Relaxed crystal structures

Ca3LaN3 (Pm-3m), relaxed in r2SCAN:
{"group": "Pm-3m", "cell": {"a": 5.064}, "sites": [["La", "1a", 0, 0, 0], ["Ca", "3c", 0, 0.5, 0.5], ["N", "3d", 0.5, 0, 0]]}

NaCaN (P42/mmc), relaxed in r2SCAN:
{"group": "P4_2/mmc", "cell": {"a": 4.243, "c": 6.173}, "sites": [["Ca", "2e", 0, 0, 0.25], ["Na", "2b", 0.5, 0.5, 0], ["N", "2c", 0, 0.5, 0]]}
